Relaxed structures from a DFT study of an N dangling bond (backed by two Si) near the interface of nitrided SiO2 on Si(110)

They can include metastable forms and reference structures, such as a clean host or a free molecule. Learned potentials proposed many of the starting structures, and made any amorphous part.

A periodic cell (H3N8O68Si155, net moment 1 μB), relaxed in r2SCAN:
234
Lattice="10.8886 0 0 0 11.5491 0 -0.726 -0.4287 31.4864" pbc="T T T"
O 5.245 3.425 0.013
N 2.5 2.932 0.14
Si 1.297 7.871 0.511
Si 2.545 5.854 0.643
Si 1.218 3.974 0.735
Si 7.86 5.473 0.84
Si 2.78 1.424 0.932
Si 7.766 1.76 0.864
Si 6.643 7.49 0.907
Si 2.819 9.56 0.887
Si 6.555 11.326 0.921
Si 7.948 9.436 1.014
Si 1.216 11.3 0.993
Si 6.413 3.622 1.153
Si 10.769 7.56 2.55
Si 9.371 1.751 2.655
Si 10.82 3.622 2.707
Si 9.418 5.564 2.655
Si 3.824 5.7 2.721
Si 5.308 7.512 2.843
Si 3.92 1.687 2.945
Si 9.352 9.431 2.882
Si 3.978 9.451 2.893
Si 5.312 11.354 2.91
Si 10.71 11.354 2.875
Si 5.119 3.725 3.021
Si 8.03 1.781 4.647
Si 1.14 7.545 4.612
Si 1.194 3.675 4.701
Si 2.505 5.639 4.67
Si 8.071 5.601 4.66
Si 6.674 7.5 4.747
Si 2.524 9.446 4.733
Si 2.533 1.742 4.816
Si 6.651 3.709 4.786
Si 8.019 9.427 4.806
Si 1.173 11.381 4.793
Si 6.712 11.379 4.771
Si 9.355 1.776 6.617
Si 10.73 3.688 6.633
Si 3.899 5.615 6.604
Si 9.369 5.609 6.633
Si 5.284 7.521 6.65
Si 10.719 7.539 6.604
Si 3.922 9.454 6.642
Si 3.932 1.762 6.704
Si 5.286 3.701 6.694
Si 9.361 9.452 6.721
Si 5.295 11.384 6.67
Si 10.701 11.386 6.699
Si 2.554 5.619 8.545
Si 1.196 7.543 8.543
Si 2.565 1.766 8.623
Si 7.992 1.771 8.557
Si 1.2 3.69 8.56
Si 6.636 3.701 8.607
Si 8.005 5.62 8.573
Si 6.63 7.536 8.588
Si 2.561 9.467 8.572
Si 7.988 9.463 8.629
Si 1.197 11.393 8.603
Si 6.632 11.39 8.615
Si 9.361 1.771 10.486
Si -0.163 3.696 10.482
Si 5.269 3.704 10.516
Si 3.903 5.626 10.481
Si 9.364 5.627 10.508
Si 5.265 7.55 10.505
Si -0.163 7.554 10.492
Si 3.906 9.474 10.509
Si 9.356 9.474 10.549
Si -0.166 11.396 10.524
Si 3.914 1.774 10.556
Si 5.271 11.396 10.552
Si 7.988 1.77 12.408
Si 1.187 3.698 12.413
Si 6.638 3.7 12.419
Si 2.544 5.635 12.406
Si 7.988 5.64 12.438
Si 1.183 7.562 12.437
Si 6.628 7.565 12.427
Si 2.556 9.486 12.443
Si 1.188 -0.144 12.453
Si 6.63 -0.145 12.489
Si 2.557 1.77 12.487
Si 7.997 9.482 12.484
Si 9.314 1.759 14.347
Si -0.241 3.698 14.282
Si 5.254 3.691 14.315
Si 3.943 5.639 14.3
Si -0.186 -0.137 14.366
Si 3.907 1.759 14.439
Si 9.337 5.646 14.378
Si -0.181 7.571 14.376
Si 5.285 7.585 14.356
Si 3.937 9.518 14.359
Si 9.354 9.497 14.42
Si 5.319 -0.14 14.473
Si 1.135 3.72 16.147
Si 6.61 3.682 16.207
Si 2.52 5.61 16.151
Si 1.294 7.597 16.216
Si 6.702 7.617 16.246
Si 1.101 -0.144 16.332
Si 2.446 1.8 16.317
Si 7.972 1.776 16.294
Si 7.94 5.63 16.295
Si 2.566 9.557 16.258
Si 8.096 9.503 16.428
Si 6.634 -0.179 16.488
Si 3.943 5.635 17.972
Si 5.229 7.567 18.027
Si 5.253 3.717 18.095
Si -0.145 3.77 18.08
Si 9.449 5.702 18.081
Si 0.022 7.501 18.15
Si 9.342 1.867 18.196
Si -0.238 -0.072 18.319
Si 3.768 1.786 18.253
Si 3.8 9.385 18.255
Si 5.101 -0.103 18.37
Si 9.499 9.376 18.392
O 0.962 3.96 19.304
O 6.353 4.031 19.32
H 8.47 1.937 19.404
O 3.209 5.815 19.437
O 5.923 7.494 19.516
O 2.76 8.912 19.465
O 0.742 0.23 19.608
O 9.065 5.947 19.695
N 0.664 7.095 19.77
O 8.639 9.04 19.767
O 5.631 0.387 19.911
N 3.175 1.432 19.914
Si 1.857 8.074 20.549
Si 1.677 1.045 20.638
Si 10.286 6.344 20.733
Si 4.625 1.295 20.864
Si 1.051 3.905 20.93
Si 6.017 4.056 20.916
Si 3.448 5.675 21.037
O 4.985 2.849 21.125
Si 5.911 7.148 21.091
O 0.899 2.331 21.288
N 5.192 5.553 21.341
Si 8.549 8.472 21.293
O 1.11 9.235 21.415
O 2.514 4.415 21.456
O 7.428 7.333 21.539
N -0.228 4.88 21.584
O 7.356 3.599 21.721
N 2.825 7.156 21.7
O 9.841 7.574 21.706
O 2.042 0.097 21.883
O 5.143 8.291 21.955
O 8.295 9.777 22.193
O 8.228 0.93 22.314
O 4.661 0.691 22.358
Si 1.717 10.223 22.537
Si 7.82 2.451 22.799
Si 3.788 8.099 22.822
O 3.063 9.516 23.104
Si 8.036 11.054 23.129
Si 10.014 4.524 23.157
O 9.203 3.108 23.368
O 8.975 5.667 23.636
Si 5.52 0.8 23.73
O 0.67 10.484 23.705
O 6.499 2.142 23.752
O 6.533 11.076 23.751
O 0.492 4.531 24.044
O 4.185 7.482 24.275
O 9.055 10.922 24.365
O 6.73 6.836 24.523
Si 8.163 6.188 24.944
Si -0.341 10.694 24.919
O 4.446 0.754 24.954
Si 5.32 6.945 25.311
Si 0.927 5.27 25.406
O 0.787 6.904 25.365
O 9.04 7.365 25.619
O 0.031 0.479 25.762
O 2.388 4.728 25.845
O 4.882 5.464 25.77
H 7.918 5.08 25.873
O -0.224 9.376 25.857
Si -0.383 7.789 26.125
Si 4.106 -0.009 26.347
O 4.893 10.149 26.308
O -0.235 4.844 26.448
Si 3.795 4.715 26.672
O 5.519 7.765 26.707
O 2.56 11.171 26.722
O 4.426 3.27 27.034
Si -0.459 0.893 27.249
O 8.939 0.25 27.387
Si 5.579 9.215 27.422
O -0.436 2.48 27.487
O 4.667 0.825 27.61
O 7.106 9.738 27.601
O -0.299 7.505 27.719
Si -0.211 4.039 27.828
O 3.565 5.43 28.105
Si 1.858 10.845 28.168
O 0.578 0.261 28.326
Si 4.606 2.272 28.305
Si 8.149 10.737 28.32
O 1.399 9.312 28.373
O 1.204 4.337 28.549
O 9.496 4.625 28.764
Si 0.654 7.984 28.931
O 4.779 9.259 28.86
O 9.284 9.809 29.004
Si 2.312 5.386 29.124
O 5.96 2.344 29.193
O 1.788 6.889 29.208
O 3.338 2.553 29.29
O 7.337 0.058 29.412
O 2.93 11.103 29.36
O 8.462 2.459 29.669
Si 7.159 1.562 29.989
Si 3.964 10.052 30.044
Si 8.978 3.92 30.116
N -0.148 8.087 30.466
Si 9.624 9.392 30.522
N 2.724 4.881 30.697
Si 3.105 3.199 30.768
O 7.877 4.843 30.85
O 3.096 9.087 31.033
O 4.974 10.892 30.987
O -0.673 3.659 31.098
H 5.032 7.118 31.194
O 8.245 8.955 31.213
O -0.596 10.694 31.239

A periodic cell (H3N8O68Si155, charge -1), relaxed in r2SCAN:
234
Lattice="10.8886 0 0 0 11.5491 0 -0.726 -0.4287 31.4864" pbc="T T T"
N 2.543 2.955 0.189
Si 1.293 7.911 0.539
Si 2.497 5.872 0.65
Si 2.982 1.337 0.757
Si 1.235 3.947 0.761
Si 7.72 1.775 0.866
Si 7.88 5.488 0.888
Si 6.659 7.506 0.929
Si 2.804 9.617 0.896
Si 6.517 11.332 0.932
Si 1.248 11.401 1.02
Si 7.943 9.47 1.056
Si 6.4 3.661 1.166
Si 10.761 7.586 2.572
Si 9.339 1.763 2.661
Si 10.811 3.622 2.721
Si 9.431 5.58 2.69
Si 3.805 5.7 2.717
Si 5.291 7.513 2.847
Si 3.837 1.665 2.912
Si 3.971 9.46 2.891
Si 9.345 9.451 2.92
Si 5.275 11.379 2.92
Si 10.688 11.377 2.864
Si 5.064 3.693 3.013
Si 7.997 1.793 4.649
Si 1.132 7.562 4.625
Si 1.176 3.68 4.718
Si 2.486 5.648 4.671
Si 8.045 5.603 4.67
Si 2.508 9.469 4.728
Si 2.522 1.759 4.827
Si 6.609 3.715 4.774
Si 6.651 7.505 4.753
Si 7.992 9.434 4.822
Si 1.149 11.405 4.789
Si 6.685 11.385 4.772
Si 9.331 1.784 6.615
Si 10.705 3.698 6.641
Si 3.873 5.622 6.608
Si 9.345 5.617 6.642
Si 10.696 7.548 6.609
Si 3.9 9.468 6.642
Si 3.904 1.77 6.717
Si 5.258 3.708 6.693
Si 5.257 7.529 6.652
Si 9.339 9.461 6.73
Si 5.272 11.397 6.674
Si 10.681 11.395 6.695
Si 2.529 5.627 8.548
Si 1.172 7.552 8.547
Si 2.546 1.772 8.636
Si 7.969 1.781 8.557
Si 1.178 3.695 8.566
Si 6.611 3.711 8.606
Si 7.979 5.631 8.579
Si 6.604 7.547 8.591
Si 2.538 9.478 8.571
Si 7.965 9.473 8.636
Si 1.173 11.404 8.603
Si 6.607 11.401 8.618
Si -0.189 -0.144 10.525
Si 9.336 1.78 10.487
Si -0.186 3.705 10.487
Si 5.246 3.713 10.517
Si 3.88 5.635 10.482
Si 9.341 5.636 10.512
Si -0.186 7.564 10.496
Si 5.24 7.561 10.508
Si 3.881 9.485 10.51
Si 5.247 -0.142 10.556
Si 3.89 1.784 10.569
Si 9.332 9.483 10.555
Si 7.965 1.78 12.41
Si 1.164 3.707 12.417
Si 6.614 3.709 12.421
Si 2.522 5.645 12.408
Si 7.965 5.65 12.441
Si 1.16 7.572 12.439
Si 6.603 7.575 12.429
Si 2.532 9.497 12.444
Si 1.164 -0.133 12.455
Si 6.605 -0.135 12.493
Si 2.535 1.78 12.497
Si 7.972 9.492 12.488
Si 9.29 1.769 14.348
Si -0.264 3.709 14.285
Si 5.232 3.7 14.317
Si 3.919 5.648 14.303
Si -0.209 -0.127 14.368
Si 3.883 1.769 14.446
Si 9.313 5.656 14.381
Si -0.204 7.581 14.379
Si 5.262 7.594 14.358
Si 3.913 9.529 14.361
Si 9.33 9.507 14.423
Si 5.296 -0.13 14.477
Si 1.111 3.73 16.151
Si 6.587 3.692 16.209
Si 2.497 5.62 16.153
Si 1.271 7.606 16.219
Si 6.678 7.628 16.248
Si 1.078 -0.133 16.335
Si 2.423 1.81 16.323
Si 7.949 1.787 16.296
Si 7.917 5.64 16.299
Si 2.543 9.567 16.261
Si 8.073 9.513 16.43
Si 6.611 -0.169 16.491
Si 3.92 5.646 17.973
Si 5.207 7.578 18.028
Si 5.229 3.729 18.096
Si -0.167 3.78 18.083
Si 9.424 5.711 18.085
Si 9.319 1.878 18.198
Si -0.001 7.51 18.151
Si -0.26 -0.062 18.321
Si 3.744 1.797 18.256
Si 3.777 9.396 18.255
Si 5.079 -0.092 18.371
Si 9.477 9.386 18.391
O 0.939 3.971 19.31
O 6.329 4.044 19.323
H 8.451 1.947 19.409
O 3.186 5.826 19.44
O 5.901 7.503 19.517
O 2.737 8.924 19.467
O 0.717 0.242 19.613
O 9.043 5.955 19.701
N 0.641 7.104 19.772
O 8.616 9.047 19.767
O 5.609 0.401 19.913
N 3.152 1.443 19.919
Si 1.653 1.055 20.643
Si 1.833 8.086 20.55
Si 10.264 6.353 20.736
Si 4.603 1.308 20.865
Si 1.029 3.917 20.935
Si 5.994 4.07 20.918
Si 3.425 5.688 21.039
O 4.962 2.862 21.127
Si 5.888 7.161 21.092
O 0.877 2.342 21.293
N 5.169 5.566 21.344
Si 8.529 8.483 21.294
O 1.085 9.246 21.414
O 2.493 4.426 21.459
O 7.404 7.349 21.541
N -0.247 4.891 21.59
O 7.332 3.614 21.724
N 2.8 7.168 21.7
O 9.819 7.583 21.708
O 2.014 0.108 21.888
O 5.117 8.305 21.951
O 8.283 9.792 22.189
O 8.205 0.945 22.302
O 4.637 0.703 22.356
Si 1.689 10.233 22.541
Si 7.798 2.463 22.798
Si 3.764 8.111 22.821
O 3.039 9.529 23.1
Si 8.017 11.071 23.122
Si 9.992 4.536 23.164
O 9.182 3.118 23.366
O 8.944 5.676 23.628
Si 5.497 0.806 23.73
O 6.478 2.148 23.749
O 0.64 10.486 23.705
O 6.513 11.083 23.735
O 0.461 4.556 24.059
O 4.159 7.494 24.27
O 9.034 10.954 24.357
O 6.695 6.825 24.493
O 4.425 0.75 24.947
Si 8.129 6.196 24.935
Si -0.367 10.711 24.923
Si 5.297 6.95 25.302
Si 0.889 5.289 25.431
O 0.739 6.922 25.391
O 8.994 7.381 25.607
O 0.018 0.496 25.756
O 2.356 4.757 25.849
O 4.847 5.476 25.764
H 7.888 5.088 25.865
O -0.273 9.391 25.855
Si -0.438 7.808 26.142
Si 4.09 -0.01 26.349
O 4.917 10.172 26.319
O -0.274 4.849 26.465
Si 3.763 4.737 26.684
O 5.526 7.776 26.682
O 2.546 11.136 26.689
O 4.39 3.292 27.038
Si -0.463 0.897 27.254
O 8.943 0.236 27.383
Si 5.583 9.213 27.428
O -0.463 2.484 27.488
O 4.617 0.854 27.598
O 7.113 9.725 27.619
O -0.385 7.537 27.735
Si -0.224 4.038 27.847
O 3.542 5.465 28.108
Si 1.855 10.829 28.151
O 0.597 0.276 28.309
Si 4.571 2.293 28.313
Si 8.145 10.742 28.337
O 1.35 9.312 28.352
O 1.212 4.324 28.521
O 9.514 4.629 28.812
O 4.764 9.209 28.844
Si 0.594 8.001 28.942
O 9.281 9.839 29.041
Si 2.281 5.402 29.124
O 5.939 2.351 29.175
O 1.716 6.887 29.165
O 3.321 2.583 29.307
O 2.959 11.066 29.306
O 7.317 0.082 29.394
O 8.431 2.477 29.66
Si 7.131 1.578 29.99
Si 3.962 10.018 30.041
Si 8.989 3.905 30.157
N -0.167 8.117 30.49
Si 9.633 9.448 30.568
N 2.678 4.92 30.696
Si 3.101 3.243 30.79
O 7.912 4.844 30.904
O 5.043 10.798 30.944
O 3.067 9.076 31.022
O -0.664 3.571 31.115
H 5.059 7.121 31.208
O -0.562 10.744 31.25
O 8.251 9.023 31.263
O 4.565 3.163 31.45

A periodic cell (H3N8O68Si155, charge +1), relaxed in HSE06:
234
Lattice="10.8886 0 0 0 11.5491 0 -0.726 -0.4287 31.4864" pbc="T T T"
O 5.203 3.395 0.075
N 2.472 2.936 0.158
Si 1.268 7.896 0.512
Si 1.178 4.018 0.727
Si 2.554 5.88 0.653
Si 7.844 5.475 0.844
Si 7.748 1.759 0.875
Si 6.624 7.492 0.92
Si 2.829 9.568 0.892
Si 6.533 11.331 0.93
Si 7.925 9.436 1.023
Si 1.161 11.284 1.023
Si 2.44 1.647 1.248
Si 6.403 3.62 1.176
Si 10.755 7.563 2.56
Si 9.349 1.746 2.666
Si 10.814 3.604 2.735
Si 9.409 5.565 2.654
Si 3.805 5.723 2.743
Si 5.294 7.531 2.855
Si 9.324 9.424 2.893
Si 3.952 9.466 2.918
Si 10.682 11.347 2.925
Si 5.289 11.356 2.911
Si 3.941 1.737 3.013
Si 5.129 3.777 3.051
Si 1.117 7.553 4.626
Si 8.018 1.794 4.662
Si 1.184 3.688 4.727
Si 8.07 5.616 4.668
Si 2.49 5.654 4.689
Si 6.652 3.729 4.816
Si 6.659 7.512 4.758
Si 7.994 9.443 4.816
Si 2.505 9.45 4.757
Si 1.159 11.383 4.827
Si 6.686 11.403 4.781
Si 2.509 1.749 4.861
Si 9.338 1.788 6.632
Si 10.71 3.701 6.649
Si 3.886 5.627 6.618
Si 9.355 5.625 6.646
Si 10.698 7.555 6.615
Si 3.93 1.774 6.729
Si 5.275 3.716 6.713
Si 5.272 7.53 6.662
Si 3.911 9.462 6.657
Si 9.338 9.467 6.73
Si 5.281 11.392 6.685
Si 10.68 11.399 6.723
Si 1.179 7.557 8.55
Si 2.545 1.78 8.635
Si 7.974 1.783 8.568
Si 1.185 3.704 8.57
Si 6.623 3.713 8.623
Si 2.537 5.632 8.553
Si 7.99 5.632 8.583
Si 6.616 7.546 8.598
Si 2.546 9.478 8.582
Si 7.972 9.473 8.64
Si 1.185 11.404 8.616
Si 6.619 11.4 8.626
Si -0.182 -0.142 10.531
Si 9.347 1.782 10.489
Si -0.18 3.708 10.488
Si 5.25 3.717 10.524
Si 3.887 5.638 10.485
Si 9.351 5.638 10.512
Si -0.178 7.566 10.497
Si 5.248 7.56 10.51
Si 3.892 9.484 10.514
Si 5.254 -0.143 10.556
Si 3.901 1.785 10.562
Si 9.343 9.485 10.553
Si 7.97 1.782 12.405
Si 1.173 3.709 12.414
Si 6.624 3.712 12.42
Si 2.526 5.647 12.405
Si 7.972 5.651 12.437
Si 1.168 7.574 12.437
Si 6.615 7.576 12.426
Si 2.538 9.497 12.441
Si 1.175 -0.133 12.455
Si 6.615 -0.134 12.488
Si 2.54 1.781 12.488
Si 7.979 9.493 12.481
Si 9.298 1.769 14.337
Si -0.258 3.709 14.278
Si 5.238 3.703 14.31
Si 3.93 5.651 14.292
Si 5.269 7.596 14.35
Si -0.204 -0.126 14.361
Si 3.895 1.77 14.433
Si 9.322 5.656 14.373
Si -0.2 7.582 14.371
Si 3.923 9.53 14.35
Si 9.338 9.509 14.413
Si 5.304 -0.129 14.467
Si 1.124 3.731 16.137
Si 2.502 5.622 16.135
Si 6.595 3.692 16.199
Si 1.28 7.609 16.204
Si 6.688 7.629 16.235
Si 2.546 9.57 16.242
Si 1.087 -0.13 16.321
Si 2.432 1.809 16.304
Si 7.951 1.785 16.276
Si 7.923 5.642 16.285
Si 8.078 9.516 16.416
Si 6.615 -0.169 16.479
Si 3.927 5.643 17.955
Si 5.206 7.577 18.008
Si 5.23 3.72 18.081
Si -0.165 3.782 18.063
Si 9.442 5.718 18.063
Si 0.009 7.519 18.139
Si 3.749 1.79 18.244
Si 9.325 1.88 18.17
Si 3.78 9.395 18.233
Si -0.254 -0.054 18.305
Si 5.076 -0.096 18.359
Si 9.486 9.394 18.373
O 0.922 3.971 19.299
O 6.326 4.031 19.303
H 8.454 1.947 19.376
O 3.192 5.824 19.415
O 2.741 8.923 19.439
O 5.885 7.513 19.498
O 0.711 0.259 19.596
O 9.063 5.955 19.674
O 8.624 9.063 19.742
N 0.649 7.113 19.754
O 5.6 0.388 19.898
N 3.153 1.433 19.898
Si 1.848 8.087 20.531
Si 1.654 1.06 20.628
Si 10.271 6.363 20.716
Si 4.601 1.301 20.85
Si 1.029 3.924 20.921
Si 5.99 4.059 20.895
Si 3.432 5.689 21.013
O 4.956 2.856 21.1
Si 5.892 7.155 21.067
O 0.891 2.351 21.281
N 5.174 5.56 21.315
Si 8.526 8.49 21.263
O 2.49 4.439 21.438
O 1.107 9.244 21.402
O 7.411 7.347 21.5
N -0.243 4.905 21.582
O 7.323 3.599 21.705
N 2.819 7.171 21.676
O 9.817 7.596 21.678
O 2.013 0.11 21.872
O 5.138 8.289 21.95
O 8.262 9.794 22.162
O 4.648 0.709 22.349
O 8.211 0.946 22.307
Si 1.711 10.231 22.522
Si 7.797 2.464 22.785
Si 3.779 8.108 22.803
Si 9.989 4.544 23.146
O 3.06 9.527 23.08
Si 8.019 11.066 23.106
O 9.173 3.133 23.35
O 8.956 5.686 23.64
Si 5.509 0.815 23.717
O 6.484 2.155 23.746
O 0.678 10.477 23.707
O 6.524 11.095 23.742
O 0.459 4.539 24.047
O 4.17 7.5 24.264
O 9.051 10.916 24.33
O 6.71 6.843 24.547
Si 8.14 6.183 24.95
Si -0.355 10.682 24.896
O 4.441 0.766 24.951
Si 5.292 6.967 25.309
Si 0.901 5.263 25.408
O 0.763 6.893 25.389
O 9.016 7.345 25.65
O 0.006 0.461 25.758
O 4.841 5.496 25.785
O -0.252 9.366 25.84
O 2.359 4.72 25.854
H 7.894 5.061 25.863
Si -0.407 7.786 26.127
Si 4.099 0.014 26.344
O 4.903 10.187 26.333
O -0.246 4.826 26.461
Si 3.762 4.739 26.678
O 5.48 7.789 26.71
O 2.562 11.17 26.734
O 4.413 3.311 27.067
Si -0.475 0.877 27.24
O 8.919 0.249 27.395
Si 5.567 9.227 27.43
O -0.451 2.46 27.502
O 4.633 0.86 27.611
O 7.095 9.728 27.631
O -0.317 7.529 27.729
Si -0.234 4.018 27.831
O 3.507 5.452 28.111
Si 1.849 10.841 28.166
O 0.559 0.239 28.316
Si 4.588 2.296 28.314
Si 8.129 10.745 28.327
O 1.412 9.302 28.393
O 1.166 4.318 28.586
O 9.469 4.611 28.761
Si 0.634 7.992 28.938
O 4.773 9.281 28.878
O 9.265 9.833 29.029
Si 2.269 5.377 29.134
O 5.932 2.354 29.219
O 3.326 2.563 29.316
O 1.727 6.869 29.264
O 7.315 0.069 29.418
O 2.898 11.11 29.382
O 8.434 2.466 29.705
Si 7.132 1.566 29.996
Si 3.949 10.07 30.045
Si 8.94 3.934 30.114
N -0.168 8.112 30.482
Si 9.594 9.403 30.535
N 2.702 4.874 30.715
Si 3.099 3.2 30.788
O 7.848 4.862 30.852
O 3.091 9.103 31.049
O 4.915 10.926 31.023
O -0.716 3.691 31.116
H 5.019 7.111 31.205
O 8.223 8.96 31.231
O -0.634 10.702 31.276

A periodic cell (H3N8O68Si155, net moment 1 μB), relaxed in HSE06:
234
Lattice="10.8886 0 0 0 11.5491 0 -0.726 -0.4287 31.4864" pbc="T T T"
O 5.231 3.471 0.036
N 2.492 2.949 0.178
Si 1.279 7.888 0.533
Si 2.519 5.868 0.662
Si 1.201 3.985 0.759
Si 7.73 1.766 0.881
Si 7.854 5.485 0.867
Si 6.636 7.5 0.935
Si 2.804 9.571 0.909
Si 6.529 11.328 0.945
Si 2.768 1.444 0.968
Si 1.205 11.313 1.025
Si 7.935 9.448 1.051
Si 6.397 3.64 1.177
Si 10.754 7.575 2.571
Si 9.347 1.762 2.667
Si 10.801 3.631 2.726
Si 9.408 5.578 2.679
Si 3.805 5.717 2.736
Si 5.293 7.525 2.863
Si 9.34 9.444 2.913
Si 3.963 9.462 2.914
Si 5.289 11.367 2.933
Si 10.692 11.371 2.899
Si 3.908 1.705 2.975
Si 5.101 3.745 3.043
Si 1.123 7.558 4.628
Si 8.012 1.794 4.659
Si 1.177 3.687 4.716
Si 8.056 5.615 4.677
Si 2.487 5.653 4.683
Si 2.505 9.459 4.748
Si 2.515 1.756 4.838
Si 6.636 3.724 4.802
Si 6.657 7.511 4.764
Si 8.001 9.439 4.827
Si 1.156 11.395 4.812
Si 6.695 11.391 4.787
Si 9.338 1.788 6.625
Si 10.711 3.7 6.644
Si 3.882 5.627 6.613
Si 9.353 5.622 6.646
Si 10.7 7.552 6.616
Si 3.917 1.775 6.719
Si 5.269 3.713 6.706
Si 5.265 7.533 6.662
Si 3.906 9.466 6.652
Si 9.344 9.464 6.736
Si 5.277 11.396 6.681
Si 10.682 11.399 6.712
Si 1.179 7.555 8.549
Si 2.547 1.778 8.632
Si 7.973 1.783 8.562
Si 1.183 3.701 8.567
Si 6.62 3.713 8.615
Si 2.536 5.63 8.55
Si 7.987 5.632 8.581
Si 6.613 7.547 8.595
Si 2.543 9.479 8.578
Si 7.97 9.474 8.639
Si 1.181 11.405 8.611
Si 6.615 11.402 8.622
Si -0.184 -0.142 10.527
Si 9.344 1.782 10.485
Si -0.181 3.707 10.485
Si 5.25 3.716 10.519
Si 3.886 5.637 10.482
Si 9.348 5.638 10.511
Si -0.18 7.565 10.495
Si 5.247 7.56 10.508
Si 3.889 9.485 10.511
Si 5.252 -0.142 10.555
Si 3.898 1.785 10.56
Si 9.34 9.485 10.552
Si 7.969 1.782 12.402
Si 1.17 3.709 12.412
Si 6.622 3.711 12.417
Si 2.525 5.646 12.403
Si 7.971 5.651 12.436
Si 1.166 7.573 12.435
Si 6.612 7.575 12.424
Si 2.536 9.497 12.439
Si 1.172 -0.133 12.452
Si 6.613 -0.134 12.487
Si 2.539 1.781 12.487
Si 7.978 9.493 12.481
Si 9.296 1.77 14.336
Si -0.26 3.709 14.277
Si 5.237 3.704 14.308
Si 3.927 5.651 14.291
Si 5.267 7.597 14.349
Si 3.92 9.53 14.349
Si -0.206 -0.125 14.359
Si 3.893 1.771 14.432
Si 9.319 5.656 14.372
Si -0.201 7.583 14.37
Si 9.335 9.509 14.413
Si 5.302 -0.129 14.466
Si 1.121 3.731 16.138
Si 2.501 5.623 16.136
Si 6.592 3.694 16.199
Si 1.277 7.609 16.204
Si 6.685 7.63 16.235
Si 2.544 9.57 16.242
Si 1.085 -0.13 16.32
Si 2.43 1.81 16.304
Si 7.95 1.787 16.275
Si 7.921 5.643 16.285
Si 8.076 9.517 16.415
Si 6.613 -0.168 16.478
Si 3.924 5.644 17.955
Si 5.203 7.578 18.008
Si 5.228 3.721 18.081
Si -0.166 3.783 18.064
Si 9.439 5.719 18.064
Si 0.007 7.518 18.139
Si 3.746 1.792 18.244
Si 9.323 1.88 18.169
Si 3.776 9.396 18.234
Si -0.255 -0.053 18.302
Si 5.075 -0.095 18.359
Si 9.484 9.394 18.372
O 0.918 3.973 19.303
O 6.323 4.032 19.306
H 8.456 1.946 19.377
O 3.189 5.825 19.417
O 2.738 8.924 19.442
O 5.881 7.512 19.5
O 0.707 0.261 19.598
O 9.061 5.954 19.677
O 8.622 9.062 19.742
N 0.646 7.113 19.756
O 5.598 0.39 19.899
N 3.15 1.433 19.899
Si 1.845 8.089 20.533
Si 1.651 1.06 20.629
Si 10.269 6.362 20.718
Si 4.598 1.301 20.852
Si 1.026 3.925 20.925
Si 5.986 4.06 20.898
Si 3.428 5.691 21.015
O 4.951 2.857 21.101
Si 5.888 7.157 21.069
O 0.889 2.351 21.283
N 5.17 5.561 21.317
Si 8.524 8.491 21.264
O 2.487 4.44 21.439
O 1.102 9.245 21.404
O 7.407 7.35 21.5
N -0.246 4.905 21.586
O 7.317 3.599 21.708
N 2.816 7.173 21.677
O 9.814 7.595 21.679
O 2.011 0.109 21.871
O 5.132 8.291 21.948
O 8.263 9.797 22.16
O 4.646 0.71 22.35
O 8.208 0.948 22.303
Si 1.705 10.232 22.526
Si 7.794 2.464 22.788
Si 3.775 8.109 22.806
O 3.055 9.528 23.079
Si 8.019 11.068 23.105
Si 9.985 4.546 23.153
O 9.171 3.133 23.349
O 8.944 5.684 23.636
Si 5.504 0.811 23.722
O 6.481 2.15 23.746
O 0.671 10.481 23.706
O 6.522 11.092 23.735
O 0.452 4.548 24.054
O 4.167 7.503 24.264
O 9.05 10.924 24.327
O 6.701 6.838 24.539
Si 8.132 6.185 24.95
Si -0.359 10.687 24.903
O 4.437 0.754 24.95
Si 5.288 6.967 25.313
Si 0.891 5.264 25.424
O 0.75 6.895 25.401
O 9.007 7.35 25.642
O 0.005 0.465 25.759
O 4.831 5.497 25.781
O -0.262 9.366 25.834
O 2.353 4.725 25.854
H 7.887 5.063 25.863
Si -0.421 7.789 26.139
O 4.919 10.19 26.345
Si 4.098 0.008 26.354
O -0.262 4.821 26.466
Si 3.756 4.742 26.687
O 5.488 7.791 26.705
O 2.561 11.15 26.723
O 4.41 3.315 27.064
Si -0.472 0.876 27.249
O 8.93 0.231 27.398
Si 5.571 9.224 27.446
O -0.459 2.46 27.499
O 4.619 0.872 27.607
O 7.101 9.721 27.647
O -0.348 7.539 27.738
Si -0.235 4.016 27.844
O 3.508 5.462 28.112
Si 1.855 10.832 28.167
O 0.579 0.25 28.313
Si 4.581 2.305 28.322
Si 8.135 10.74 28.346
O 1.386 9.304 28.383
O 1.179 4.317 28.564
O 9.479 4.608 28.782
Si 0.613 7.996 28.95
O 4.765 9.252 28.879
Si 2.266 5.385 29.138
O 9.268 9.831 29.05
O 5.937 2.353 29.205
O 1.714 6.874 29.228
O 3.325 2.579 29.319
O 7.318 0.079 29.416
O 2.922 11.09 29.362
O 8.433 2.471 29.711
Si 7.131 1.573 30.006
Si 8.963 3.926 30.145
Si 3.949 10.045 30.061
N -0.168 8.108 30.496
Si 9.609 9.414 30.564
N 2.687 4.896 30.713
Si 3.087 3.222 30.796
O 7.876 4.86 30.883
O 4.959 10.874 31.008
O -0.687 3.662 31.122
O 3.074 9.094 31.053
H 5.032 7.128 31.219
O 8.235 8.977 31.258
O -0.606 10.712 31.276
